Relaxed structures: amorphous SiO2/HfO2 with an oxide layer of 50% Nb and 50% Pm

Each slab has the added oxide between SiO2 below and HfO2 above. Learned potentials melted, quenched and relaxed it. DFT then relaxed only its middle, for up to 12 steps.

A slab (Hf24Nb4O112Pm4Si24), relaxed in r2SCAN:
168
Lattice="10.5 0 0 0 10.5 0 0 0 30" pbc="T T F"
O 4.412 6.795 5.435
O 7.144 5.593 5.536
O 6.762 8.245 5.574
O 9.366 8.758 5.583
O 7.743 0.365 5.769
O 1.712 7.989 5.765
Si 6.051 6.814 5.95
O 9.973 4.476 6.017
O 1.966 5.513 5.971
Si 2.872 6.86 6.155
Si 7.913 9.271 6.163
O 7.751 3.126 6.314
Si 8.308 4.665 6.339
O 5.55 1.588 6.444
Si 0.274 8.526 6.403
Si 7.18 1.645 6.644
Si 0.908 4.649 6.876
O 0.64 10.018 6.894
O 3.124 0.401 6.995
O 1.903 3.441 7.399
Si 4.538 0.977 7.562
O 5.881 6.712 7.561
O 10.245 7.582 7.602
O 8.402 5.485 7.737
O 3.268 7.054 7.733
O 7.734 9.245 7.812
Si 1.796 0.036 7.865
O 4.245 4.676 7.937
O 7.498 1.3 8.222
O 0.429 5.288 8.309
Si 4.544 6.226 8.319
Si 3.195 3.532 8.411
Si 9.655 6.299 8.387
O 5.365 10.351 8.412
O 4.045 2.17 8.52
O 1.057 1.199 8.759
Si 6.973 10.341 8.77
O 2.264 9.379 8.91
O 4.823 6.546 9.865
O 9.146 6.609 9.858
O 2.866 3.853 9.975
O 9.402 0.752 10.275
Si 0.466 1.211 10.275
O 7.111 10.11 10.349
Si 2.116 9.244 10.544
O 0.373 2.615 11.044
O 1.204 7.967 10.998
O 1.385 0.111 11.05
O 9.274 8.889 11.206
Si 8.543 10.281 11.223
O 4.283 1.96 11.274
Si 3.773 3.463 11.295
O 8.878 4.396 11.314
Si 5.421 6.001 11.276
Si 8.626 5.99 11.267
O 5.104 4.432 11.358
O 7.024 6.281 11.432
O 3.535 9.09 11.394
Si 10.416 8.093 12.02
Pm 5.567 0.474 12.103
Si 9.898 3.403 12.109
O 9.611 6.721 12.356
O 4.559 6.801 12.399
O 7.941 0.214 12.617
O 2.928 3.733 12.627
Si 3.946 8.235 12.782
O 0.394 4.321 12.959
O 9.04 2.466 13.093
O 0.388 8.999 13.261
O 5.161 9.118 13.409
Si 1.788 4.055 13.706
O 2.75 8.193 13.862
O 2.437 0.286 14.025
O 6.164 1.146 14.146
Si 1.639 9.385 14.27
O 2.18 5.47 14.405
Nb 8.067 1.442 14.483
O 1.658 2.857 14.789
Hf 5.765 9.656 15.326
O 9.745 0.908 15.426
O 8.944 7.791 15.54
Nb 3.091 1.468 15.566
O 7.853 2.887 15.592
O 4.8 5.499 15.713
O 0.983 9.315 15.724
O 7.649 10.29 15.691
O 4.345 2.735 15.762
O 10.2 4.939 15.772
Nb 3.061 5.77 16.032
O 4.193 0.025 16.096
O 5.918 8.051 16.259
Hf 9.559 9.507 16.428
Pm 10.403 2.79 16.518
Nb 9.459 6.337 16.646
Pm 6.153 4.083 16.852
O 2.559 7.313 16.943
O 1.952 1.402 17.062
O 2.361 4.447 17.151
O 7.859 5.78 17.364
O 10.242 7.857 17.607
O 8.375 9.715 18.242
O 8.731 2.176 18.274
Pm 6.639 7.709 18.302
O 5.335 5.789 18.439
O 5.904 2.441 18.489
O 0.006 5.659 18.486
O 0.397 9.91 18.525
Hf 1.548 7.954 18.585
O 5.756 9.896 18.591
Hf 7.243 0.861 18.849
O 0.75 2.722 18.81
Hf 1.768 0.814 19.019
Hf 1.698 4.582 19.059
O 2.831 9.398 19.15
O 2.57 6.425 19.529
O 3.399 4.01 19.899
O 3.466 1.161 20.002
O 8.404 7.69 20.041
Hf 9.616 2.591 20.121
Hf 9.549 9.445 20.062
Hf 4.551 9.802 20.126
Hf 4.862 2.669 20.194
O 8.51 4.272 20.204
Hf 4.465 5.9 20.154
Hf 9.46 5.956 20.247
O 8.512 0.762 20.407
O 5.287 7.844 20.425
O 0.479 7.915 20.489
O 0.57 0.879 20.655
O 5.916 0.878 20.667
O 0.525 4.43 20.723
O 5.763 4.396 20.756
O 4.593 2.612 22.315
O 9.847 2.61 22.291
O 4.593 6.111 22.314
O 9.846 6.109 22.291
O 4.592 9.61 22.315
O 9.846 9.61 22.291
O 1.875 2.604 22.5
O 7.12 2.613 22.499
O 1.874 6.106 22.498
O 7.12 6.11 22.499
O 1.875 9.606 22.501
O 7.118 9.611 22.501
Hf 0.761 0.855 22.779
Hf 6.005 0.862 22.796
Hf 0.761 4.355 22.776
Hf 6.005 4.361 22.797
Hf 0.76 7.856 22.776
Hf 6.005 7.86 22.797
Hf 3.341 2.604 23.898
Hf 8.598 2.61 23.879
Hf 3.34 6.105 23.896
Hf 8.598 6.109 23.879
Hf 3.341 9.605 23.898
Hf 8.597 9.609 23.879
O 9.888 0.86 24.247
O 9.891 4.357 24.247
O 9.89 7.86 24.246
O 2.192 0.855 24.319
O 4.636 0.859 24.271
O 7.449 0.863 24.314
O 2.193 4.355 24.314
O 4.636 4.359 24.272
O 7.451 4.362 24.315
O 2.193 7.854 24.314
O 4.636 7.856 24.271
O 7.451 7.86 24.313

A slab (Hf24Nb4O112Pm4Si24), relaxed in r2SCAN:
168
Lattice="10.5 0 0 0 10.5 0 0 0 30" pbc="T T F"
O 4.008 6.889 5.439
O 0.987 2.714 5.577
O 1.86 5.415 5.565
O 1.375 8.033 5.623
O 0.278 0.039 5.769
O 5.607 4.732 5.809
O 6.736 7.254 5.824
Si 2.464 6.873 6.036
O 9.162 8.438 5.977
Si 5.41 6.345 6.133
O 5.872 1.86 6.16
Si 0.933 4.253 6.199
O 9.908 4.815 6.304
Si 0.179 8.973 6.276
Si 1.073 1.298 6.429
O 6.916 9.828 6.423
O 2.594 0.757 6.65
Si 6.163 3.413 6.626
O 7.766 3.491 6.645
Si 7.649 8.38 6.615
Si 6.219 0.589 7.157
Si 8.824 4.387 7.445
O 1.383 4.031 7.728
O 5.21 6.527 7.732
O 2.664 7.051 7.656
O 4.829 0.07 7.853
O 0.377 8.959 7.874
O 0.527 1.597 7.958
Si 3.307 0.58 8.105
O 5.564 3.476 8.127
O 8.032 5.595 8.124
O 7.77 8.082 8.225
O 7.292 1.156 8.269
Si 3.836 6.4 8.583
O 3.392 2.081 8.727
Si 0.557 3.048 8.707
O 9.531 3.603 8.685
O 3.46 4.846 8.705
Si 4.21 3.451 8.991
O 2.446 10.055 9.067
Si 7.863 6.781 9.198
Si 1.056 9.283 9.278
Si 7.192 0.756 9.852
O 4.184 7.064 10.005
O 1.333 7.85 9.96
O 9.197 7.062 10.077
O 1.072 2.962 10.245
O 6.681 6.333 10.222
O 6.452 9.824 10.15
O 0.664 5.44 10.393
O 8.641 0.805 10.542
O 4.772 3.751 10.482
O 0.306 10.002 10.547
O 6.215 1.798 10.556
Si 0.194 6.933 10.674
Si 5.342 6.693 11.107
Si 0.888 4.166 11.349
Si 5.897 3.097 11.45
Si 5.741 9.543 11.592
Si 9.529 10.402 11.559
O 4.162 9.999 11.739
O 7.339 3.696 11.895
O 5.832 7.982 11.95
O 2.244 4.438 12.202
O 4.774 5.608 12.199
O 0.172 7.407 12.21
O 8.682 9.152 12.171
O 10.06 3.945 12.263
O 2.765 7.155 12.32
Pm 1.994 9.207 12.437
O 6.314 0.042 12.726
O 10.136 0.652 12.842
O 5.028 2.692 12.757
Si 3.204 5.699 12.763
Si 8.542 4.028 12.977
Nb 4.46 0.956 13.231
O 2.624 0.814 13.399
Hf 9.035 7.407 13.413
O 8.211 5.557 13.469
O 8.668 3.082 14.28
Pm 8.085 0.148 14.356
O 2.944 5.63 14.383
O 1.734 8.561 14.587
Pm 0.702 2.019 14.849
O 10.374 6.347 14.769
O 8.691 8.55 14.836
O 5.14 0.841 14.869
O 5.526 8.484 15.146
Nb 1.635 6.852 15.156
O 9.967 0.464 15.763
O 2.664 2.008 15.97
Pm 8.744 4.835 16.186
O 7.458 10.263 16.54
O 0.065 3.446 16.581
Nb 4.299 1.496 16.673
O 5.742 2.662 16.687
Nb 5.994 8.913 16.765
O 1.684 6.848 16.972
O 4.545 10.223 17.148
O 7.146 7.455 17.234
O 7.012 4.795 17.511
Hf 9.26 10.197 17.468
O 9.728 1.448 18.384
O 9.739 5.262 18.428
O 4.967 8.079 18.395
O 10.111 8.491 18.391
O 4.181 2.013 18.523
O 4.561 5.097 18.519
Hf 0.406 3.293 18.615
Hf 5.835 3.366 18.654
Hf 6.186 6.413 18.706
Hf 0.835 6.717 18.825
O 1.685 4.849 19.151
O 8.027 10.039 19.17
O 7.01 2.056 19.521
O 1.679 2.247 19.623
O 2.562 10.057 19.578
O 6.837 4.715 19.942
O 2.41 7.147 19.904
O 7.676 7.085 19.954
Hf 3.86 8.671 20.038
Hf 8.683 1.367 20.131
Hf 3.312 1.307 20.178
Hf 3.475 5.189 20.157
Hf 8.659 5.227 20.21
Hf 9.003 8.607 20.161
O 9.656 3.325 20.377
O 4.462 3.381 20.608
O 4.842 6.726 20.637
O 10.152 6.814 20.603
O 4.834 10.325 20.714
O 9.965 10.31 20.757
O 3.558 1.564 22.301
O 8.808 1.567 22.289
O 3.558 5.063 22.301
O 8.812 5.069 22.286
O 3.554 8.571 22.301
O 8.808 8.578 22.287
O 0.84 1.568 22.492
O 6.086 1.565 22.495
O 0.84 5.065 22.488
O 6.086 5.068 22.487
O 0.837 8.57 22.494
O 6.084 8.568 22.488
Hf 4.973 3.316 22.781
Hf 10.225 3.316 22.772
Hf 4.971 6.817 22.782
Hf 10.227 6.817 22.77
Hf 4.969 10.317 22.784
Hf 10.223 10.32 22.774
Hf 2.309 1.565 23.887
Hf 7.563 1.566 23.877
Hf 2.309 5.063 23.885
Hf 7.562 5.068 23.871
Hf 2.308 8.567 23.887
Hf 7.561 8.568 23.873
O 8.857 3.319 24.242
O 8.859 6.82 24.239
O 8.857 10.32 24.25
O 1.161 3.317 24.308
O 3.606 3.312 24.257
O 6.417 3.32 24.302
O 1.164 6.814 24.303
O 3.607 6.815 24.257
O 6.418 6.819 24.301
O 1.162 10.318 24.308
O 3.605 10.316 24.262
O 6.416 10.315 24.306

A slab (Hf24Nb4O112Pm4Si24), relaxed in r2SCAN:
168
Lattice="10.5 0 0 0 10.5 0 0 0 29" pbc="T T F"
O 7.545 0.778 5.004
O 10.329 0.141 5.12
O 1.851 8.677 5.232
O 4.796 1.503 5.348
O 2.401 5.958 5.45
O 2.276 0.732 5.498
O 6.737 3.185 5.516
Si 8.825 0.057 5.732
O 4.416 7.71 5.733
O 8.548 8.969 5.727
Si 6.364 1.635 5.761
Si 1.202 10.078 5.825
O 6.147 5.694 5.928
Si 2.773 7.508 5.885
O 2.776 3.269 6.008
Si 3.366 1.736 6.115
Si 2.027 4.667 6.418
O 0.393 4.509 6.464
Si 6.69 4.343 6.628
O 9.346 6.672 6.668
Si 5.548 6.995 6.689
Si 8.456 7.984 6.993
O 8.212 4.478 7.171
O 6.854 7.806 7.201
O 8.913 0.657 7.264
O 6.475 1.238 7.343
Si 9.656 5.201 7.279
O 0.888 9.844 7.416
O 2.497 7.604 7.485
O 3.584 1.217 7.63
O 5.593 3.934 7.771
O 2.55 5.073 7.906
O 4.798 6.534 8.05
Si 7.773 1.135 8.327
O 9.142 8.653 8.298
Si 3.217 6.475 8.396
Si 0.05 9.358 8.718
O 10.115 5.268 8.827
O 8.579 2.287 9.105
Si 3.776 1.077 9.216
Si 5.37 3.738 9.365
O 7.286 0.137 9.496
O 10.15 0.174 9.56
O 4.492 2.459 9.61
O 1.021 8.57 9.721
O 4.748 10.393 9.713
O 2.87 6.786 9.921
O 8.233 6.675 10.016
O 2.458 1.019 10.114
Si 9.674 1.607 10.119
O 0.428 2.616 10.151
O 6.683 3.512 10.296
O 4.595 4.886 10.283
Si 9.547 5.782 10.261
Si 6.127 10.415 10.61
Si 1.59 7.45 10.717
O 0.353 6.458 10.986
Pm 6.305 6.935 10.98
Si 1.657 2.08 11.063
O 9.134 4.578 11.265
O 2.577 3.377 11.366
O 6.267 9.069 11.406
O 9.04 1.317 11.575
O 6.122 1.212 11.686
Si 3.831 4.288 11.685
Si 6.453 2.812 11.754
O 2.294 7.872 12.114
O 1.089 1.385 12.37
O 5.018 3.38 12.385
O 3.395 5.536 12.551
O 7.14 5.823 12.618
Si 8.312 4.741 12.658
O 7.566 3.257 12.831
Nb 9.822 0.882 13.305
Si 2.787 6.86 13.326
O 10.441 9.74 13.642
O 9.431 5.054 13.778
O 8.056 0.637 14.036
O 1.462 6.613 14.217
O 4.057 7.35 14.172
Pm 4.991 1.442 14.321
O 0.057 2.17 14.632
O 4.046 10.091 14.615
O 3.118 2.598 14.67
Nb 0.054 5.492 15.246
O 6.534 8.628 15.502
Nb 1.584 2.422 15.654
Hf 4.521 8.566 15.694
Pm 0.908 9.148 15.697
O 1.578 4.434 15.837
Hf 7.667 10.166 15.768
O 2.144 0.676 16.208
O 6.204 0.943 16.179
O 9.605 0.016 16.328
O 9.485 4.612 16.44
O 10.313 7.033 16.365
O 2.681 8.045 16.453
Pm 2.741 6.044 17.534
O 0.953 2.267 17.695
O 4.859 7.356 17.729
O 7.704 9.912 17.936
O 4.345 9.958 17.89
O 4.278 2.015 17.951
O 4.649 4.783 17.955
O 7.666 7.155 18.02
O 7.889 1.882 18.068
O 7.554 4.713 18.102
Hf 9.364 5.865 18.076
O 0.896 9.959 18.123
Hf 2.634 0.792 18.266
Hf 9.613 0.772 18.259
Hf 6.026 0.897 18.282
O 0.788 5.199 18.306
Nb 6.109 6.035 18.53
O 2.571 7.561 19.313
O 9.77 7.583 19.284
Hf 4.358 8.641 19.448
Hf 7.891 3.308 19.545
Hf 4.275 3.435 19.512
Hf 0.903 3.579 19.491
Hf 7.854 8.63 19.475
Hf 0.933 8.644 19.611
O 2.513 2.251 19.705
O 9.751 2.309 19.656
O 6.058 2.32 19.753
O 9.429 4.813 19.936
O 6.07 7.448 19.918
O 6.067 10.02 19.917
O 9.492 10.053 19.939
O 2.694 4.747 19.968
O 2.691 10.038 19.979
O 6.015 4.839 20.062
O 0.835 3.643 21.642
O 4.336 3.642 21.639
O 7.838 3.644 21.637
O 0.828 8.894 21.634
O 4.337 8.892 21.634
O 7.847 8.894 21.634
O 0.835 0.921 21.829
O 4.336 0.918 21.83
O 7.838 0.921 21.826
O 0.833 6.168 21.831
O 4.335 6.167 21.831
O 7.835 6.17 21.826
Hf 2.583 5.053 22.124
Hf 6.086 5.054 22.121
Hf 9.583 5.052 22.122
Hf 2.583 10.307 22.118
Hf 6.089 10.305 22.116
Hf 9.586 10.302 22.12
Hf 0.835 2.387 23.224
Hf 4.336 2.389 23.221
Hf 7.838 2.388 23.22
Hf 0.832 7.641 23.219
Hf 4.335 7.64 23.218
Hf 7.837 7.64 23.217
O 2.585 1.241 23.645
O 6.087 1.24 23.644
O 9.586 1.237 23.647
O 2.586 3.683 23.597
O 6.087 3.682 23.592
O 9.582 3.68 23.596
O 2.584 6.494 23.646
O 6.086 6.492 23.645
O 9.583 6.488 23.646
O 2.582 8.933 23.586
O 6.088 8.932 23.586
O 9.586 8.931 23.597

A slab (Hf24Nb4O112Pm4Si24), relaxed in r2SCAN:
168
Lattice="10.5 0 0 0 10.5 0 0 0 30" pbc="T T F"
O 3.939 5.173 5.518
O 6.318 6.711 5.495
O 1.421 1.264 5.749
O 8.316 8.392 5.674
O 9.181 1.003 5.816
O 1.202 4.577 5.814
O 3.978 0.631 5.95
O 8.992 4.563 6.012
O 10.44 6.802 6.021
O 5.67 9.144 5.982
O 0.269 9.429 5.95
O 6.534 1.057 6.174
Si 5.37 5.598 6.187
Si 0.126 0.5 6.333
O 6.305 4.277 6.343
Si 6.825 8.054 6.257
Si 2.709 4.539 6.406
Si 9.786 8.22 6.38
Si 10.389 5.257 6.495
Si 5.329 0.082 6.625
Si 2.78 1.459 6.618
O 3.137 3.019 6.703
Si 7.97 1.132 6.897
Si 7.769 4.099 7.002
O 8.038 2.604 7.532
O 4.993 6.322 7.588
O 2.613 5.385 7.79
O 0.086 0.824 7.945
O 7.034 8.044 7.886
O 9.595 8.329 7.996
O 8.042 10.459 8.009
O 2.591 0.856 8.119
O 10.423 5.112 8.129
O 5.168 0.045 8.248
O 7.86 4.992 8.352
Si 3.793 6.082 8.631
Si 8.206 8.943 8.574
O 3.096 7.515 8.95
Si 1.27 0.757 9.046
Si 9.235 4.966 9.221
O 1.341 9.728 9.601
Si 4.775 0.02 9.835
O 9.427 3.464 9.828
O 4.372 5.306 9.93
Si 2.433 8.545 10.021
O 1.14 1.909 10.127
O 8.402 8.976 10.193
O 9.285 6.078 10.359
O 3.761 9.41 10.392
O 4.289 1.396 10.544
O 6.165 10.164 10.584
Si 0.011 2.848 10.819
O 1.625 7.699 11.091
Si 7.336 9.471 11.346
O 0.81 4.043 11.539
Si 4.358 4.953 11.504
Pm 10.059 7.624 11.701
O 9.7 1.923 11.841
O 3.6 3.52 11.755
Si 3.974 1.926 12.061
O 5.807 5.017 12.217
O 7.074 8.118 12.197
O 8.06 0.044 12.327
O 3.366 5.964 12.293
O 0.23 10.043 12.683
Si 9.554 0.641 12.789
Nb 1.785 5.024 12.807
O 2.815 1.181 12.95
O 5.224 1.974 13.076
O 0.501 6.245 13.376
Si 6.314 4.937 13.76
Si 7.354 7.969 13.825
O 7.319 3.762 14.036
O 8.956 7.988 13.989
O 2.029 8.36 14.044
O 2.188 4.025 14.185
Hf 1.585 10.494 14.218
O 9.385 1.098 14.293
Pm 7.124 1.543 14.277
O 6.826 6.456 14.27
O 6.597 9.222 14.528
O 5.058 4.853 14.865
Pm 3.776 2.56 15.222
Pm 0.141 7.394 15.342
O 4.58 7.654 15.315
Si 3.082 8.268 15.296
O 1.851 1.528 15.493
O 3.417 9.863 15.579
O 5.472 1.054 15.759
O 0.699 9.845 15.969
O 0.298 5.173 16.122
Hf 5.49 9.589 16.16
Nb 5.542 6.102 16.351
O 2.278 7.412 16.408
O 2.886 3.986 16.859
O 6.825 4.875 16.877
O 6.668 7.592 16.916
O 7.288 10.323 16.996
Hf 1.471 0.572 17.263
Nb 1.179 4.162 17.344
O 0.329 2.324 17.588
O 3.23 1.519 17.916
O 4.364 6.06 17.855
O 4.343 8.93 17.957
O 9.075 5.792 18.285
O 9.152 9.116 18.324
O 1.567 9.208 18.316
O 1.478 5.859 18.378
O 8.249 2.162 18.477
Hf 2.577 7.545 18.451
Hf 7.892 7.472 18.615
Nb 7.621 0.25 18.715
Hf 7.582 4.187 18.656
O 5.729 3.602 19.12
O 5.858 0.772 19.241
O 0.776 0.657 19.458
Hf 4.228 2.113 19.475
O 0.712 3.895 19.479
O 6.712 5.973 19.48
O 6.814 8.989 19.493
Hf 10.082 2.244 19.614
Hf 4.819 5.43 19.787
Hf 10.459 5.801 19.846
Hf 0.041 9.262 19.8
Hf 4.881 9.377 19.802
O 1.11 7.518 20.077
O 3.912 7.416 20.151
O 3.612 0.364 20.34
O 8.906 0.369 20.267
O 3.54 3.919 20.271
O 8.815 4.002 20.284
O 9.049 7.425 20.32
O 4.883 2.166 21.929
O 10.132 2.165 21.927
O 4.883 5.671 21.928
O 10.133 5.675 21.924
O 4.884 9.172 21.928
O 10.135 9.172 21.926
O 2.356 2.175 22.122
O 7.605 2.176 22.122
O 2.356 5.675 22.123
O 7.604 5.675 22.121
O 2.356 9.174 22.121
O 7.607 9.174 22.122
Hf 3.471 0.425 22.411
Hf 8.721 0.425 22.409
Hf 3.47 3.925 22.415
Hf 8.719 3.926 22.411
Hf 3.471 7.426 22.412
Hf 8.721 7.425 22.409
Hf 0.885 2.172 23.511
Hf 6.136 2.172 23.513
Hf 0.884 5.674 23.511
Hf 6.136 5.674 23.513
Hf 0.885 9.173 23.511
Hf 6.137 9.173 23.512
O 2.033 0.424 23.935
O 4.843 0.425 23.884
O 7.284 0.424 23.935
O 10.092 0.424 23.883
O 2.033 3.924 23.939
O 4.842 3.924 23.886
O 7.284 3.926 23.938
O 10.092 3.926 23.88
O 2.033 7.424 23.936
O 4.842 7.428 23.884
O 7.284 7.423 23.937
O 10.092 7.426 23.883

A slab (Hf24Nb4O112Pm4Si24), relaxed in r2SCAN:
168
Lattice="10.5 0 0 0 10.5 0 0 0 30" pbc="T T F"
O 1.486 5.811 5.386
O 2.027 2.975 5.642
O 1.448 0.438 5.679
O 0.643 8.482 5.742
O 9.312 0.175 6.06
O 3.98 1.221 6.057
O 10.128 4.132 6.139
Si 1.259 4.335 6.099
O 6.756 0.891 6.223
Si 1.515 7.2 6.295
O 5.111 9.277 6.303
Si 0.287 9.986 6.302
Si 2.407 1.551 6.375
O 3.102 7.544 6.509
Si 5.26 0.381 6.628
Si 8.188 0.898 7.035
Si 4.492 8.036 7.187
O 7.865 5.227 7.315
O 8.543 2.497 7.361
Si 9.067 4.085 7.394
O 5.612 6.841 7.382
O 1.867 4.511 7.602
O 0.76 6.857 7.701
O 0.387 9.993 7.925
O 2.063 1.444 8.006
O 5.217 0.581 8.228
Si 6.961 6.324 8.181
O 8.077 10.421 8.38
Si 0.943 5.465 8.522
O 10.018 4.666 8.645
O 7.754 7.709 8.614
O 4.125 8.691 8.643
Si 0.948 0.635 8.926
Si 7.752 9.168 9.309
Si 4.861 9.972 9.337
O 10.257 1.616 9.519
O 6.618 5.498 9.506
O 1.796 5.725 9.856
O 6.282 9.396 9.926
O 8.094 3.322 10.241
O 1.472 10.266 10.207
O 8.909 9.306 10.427
O 4.106 10.484 10.648
Si 9.491 2.558 10.656
O 5.401 3.607 10.69
Si 6.874 4.384 10.674
O 0.134 3.628 11.046
Si 2.348 6.226 11.286
O 2.106 7.819 11.29
O 2.787 3.365 11.479
Si 1.585 9.343 11.518
O 3.864 5.664 11.665
Si 4.258 4.017 11.755
O 9.179 1.723 12.008
Si 9.04 9.082 12.009
Si 1.328 3.77 12.104
O 7.055 5.141 12.054
Si 4.218 10.071 12.243
O 8.607 7.581 12.32
O 1.358 5.441 12.357
O 0.165 9.268 12.358
O 4.943 8.706 12.537
O 2.579 9.984 12.639
O 8.134 10.101 12.883
O 4.78 0.871 12.996
Pm 6.463 7.089 13.129
O 4.824 3.508 13.209
Si 8.437 1.146 13.331
O 1.029 2.973 13.424
O 7.063 1.961 13.636
Si 5.444 2.098 13.787
Pm 10 6.552 13.891
O 1.84 7.411 14.488
O 9.433 1.099 14.64
O 7.954 6.503 14.725
Pm 1.085 9.714 14.908
O 2.559 4.793 15.012
O 9.619 8.562 14.961
O 10.129 4.564 15.143
O 2.179 1.335 15.17
O 6.25 8.441 15.179
O 4.975 1.979 15.339
Hf 1.327 3.165 15.378
Nb 2.585 6.393 15.837
O 3.218 9.841 15.999
Hf 8.089 8.001 16.134
O 4.364 6.698 16.307
Nb 3.631 1.247 16.482
O 8.099 2.775 16.469
Hf 4.871 8.798 16.547
O 7.923 10.139 16.513
Nb 9.148 1.072 16.67
Nb 8.984 4.414 16.664
O 9.686 6.624 16.738
O 0.064 2.767 16.903
O 2.817 2.912 16.944
O 1.312 8.163 16.902
O 7.389 5.434 16.979
O 0.275 0.093 17.064
O 5.32 0.119 17.361
O 1.547 5.702 17.372
Si 0.477 6.952 17.617
O 6.226 8.007 17.814
Hf 5.826 5.905 18.138
O 3.416 8.386 18.348
O 2.879 0.778 18.423
O 9.718 4.671 18.433
O 8.511 8.477 18.367
O 8.423 1.002 18.53
Hf 1.71 9.589 18.542
O 4.243 4.661 18.565
Hf 6.997 9.905 18.652
Pm 1.768 3.695 18.801
O 0.468 7.407 19.152
O 6.804 4.532 19.393
O 0.162 9.957 19.846
O 5.489 2.226 19.909
O 0.096 2.746 20.004
O 5.481 6.558 19.987
O 5.407 9.784 19.958
Hf 4.129 0.85 20.142
Hf 8.691 4.422 20.106
Hf 9.361 8.19 20.123
Hf 9.518 1.158 20.234
Hf 4.004 7.854 20.208
Hf 4.921 4.063 20.305
O 3.075 2.835 20.563
O 8.467 6.371 20.618
O 2.769 9.685 20.572
O 8.095 9.805 20.575
O 8.085 2.631 20.738
O 2.822 6.34 20.669
O 4.066 1.009 22.28
O 9.312 1.019 22.268
O 4.069 4.512 22.278
O 9.314 4.516 22.272
O 4.07 8.004 22.283
O 9.317 8.013 22.273
O 1.539 1.004 22.464
O 6.785 1.019 22.472
O 1.539 4.504 22.466
O 6.787 4.521 22.477
O 1.543 8.003 22.471
O 6.788 8.016 22.475
Hf 2.655 2.756 22.757
Hf 7.901 2.769 22.757
Hf 2.657 6.252 22.761
Hf 7.903 6.268 22.761
Hf 2.655 9.755 22.762
Hf 7.9 9.768 22.755
Hf 0.065 1.007 23.852
Hf 5.317 1.014 23.866
Hf 0.067 4.505 23.855
Hf 5.316 4.514 23.868
Hf 0.068 8.005 23.857
Hf 5.318 8.012 23.87
O 4.022 2.764 24.235
O 9.273 2.764 24.228
O 4.019 6.256 24.243
O 9.271 6.262 24.234
O 4.019 9.761 24.241
O 9.27 9.768 24.226
O 1.215 2.753 24.279
O 6.465 2.765 24.288
O 1.212 6.252 24.28
O 6.465 6.268 24.294
O 1.21 9.754 24.279
O 6.462 9.765 24.285
